Relaxed structures: Im-3m Na(100) on Pa-3 CuS2(100)

2 cells of Na(100) on 1 of CuS2(100), with [011] along [010]; the film is strained by −2.6% and −2.6% in the plane and +4.3% along its normal. The learned potential PET-MAD placed the film on the substrate, for up to three pairs of terminations. DFT then relaxed up to 6 Å on each side of the interface, with the rest of the substrate held and the rest of the film rigid, and the same atoms of each slab alone.

The interface (Cu8Na12S16), relaxed in r2SCAN+rVV10:
36
Lattice="5.7607 0 0 0 5.7607 0 0 0 35.84" pbc="T T F"
S 5.145 0.732 6.876
S 3.494 3.613 6.877
Cu 2.983 0.067 7.671
Cu 5.649 2.946 7.67
S 2.281 2.369 7.943
S 0.596 5.249 7.944
S 5.156 2.273 9.851
S 3.484 5.155 9.851
Cu 2.853 2.876 10.352
Cu 0.025 5.757 10.352
S 2.293 0.591 10.976
S 0.588 3.47 10.975
S 3.43 3.489 12.698
S 5.101 0.689 13.072
Cu 2.824 0.012 13.224
Cu 5.749 2.928 13.206
S 2.23 2.264 13.819
S 0.623 5.078 14.014
Cu 4.734 1.42 15.248
Cu 4.998 4.092 15.461
S 3.397 5.521 16.184
Na 2.603 2.854 16.463
S 5.579 2.6 16.985
Na 0.823 5.624 17.14
S 4.274 2.609 18.785
Na 3.84 5.553 18.864
Na 1.363 2.507 19.385
S 1.166 5.363 19.908
Na 5.024 3.894 21.302
Na 1.984 0.585 22.196
Na 4.861 0.722 24.366
Na 1.98 3.602 24.366
Na 1.981 0.72 26.525
Na 4.862 3.6 26.525
Na 4.866 0.72 28.785
Na 1.986 3.6 28.785

The strained slab of Im-3m Na(100) alone (Na12), relaxed in r2SCAN+rVV10:
12
Lattice="5.7607 0 0 0 5.7607 0 0 0 24" pbc="T T F"
Na 1.382 1.029 6.325
Na 4.263 3.909 6.325
Na 4.261 1.03 8.585
Na 1.381 3.91 8.585
Na 1.38 1.03 10.802
Na 4.26 3.911 10.802
Na 4.26 1.031 13.074
Na 1.379 3.912 13.074
Na 1.38 1.029 15.233
Na 4.261 3.91 15.233
Na 4.265 1.03 17.493
Na 1.385 3.91 17.493
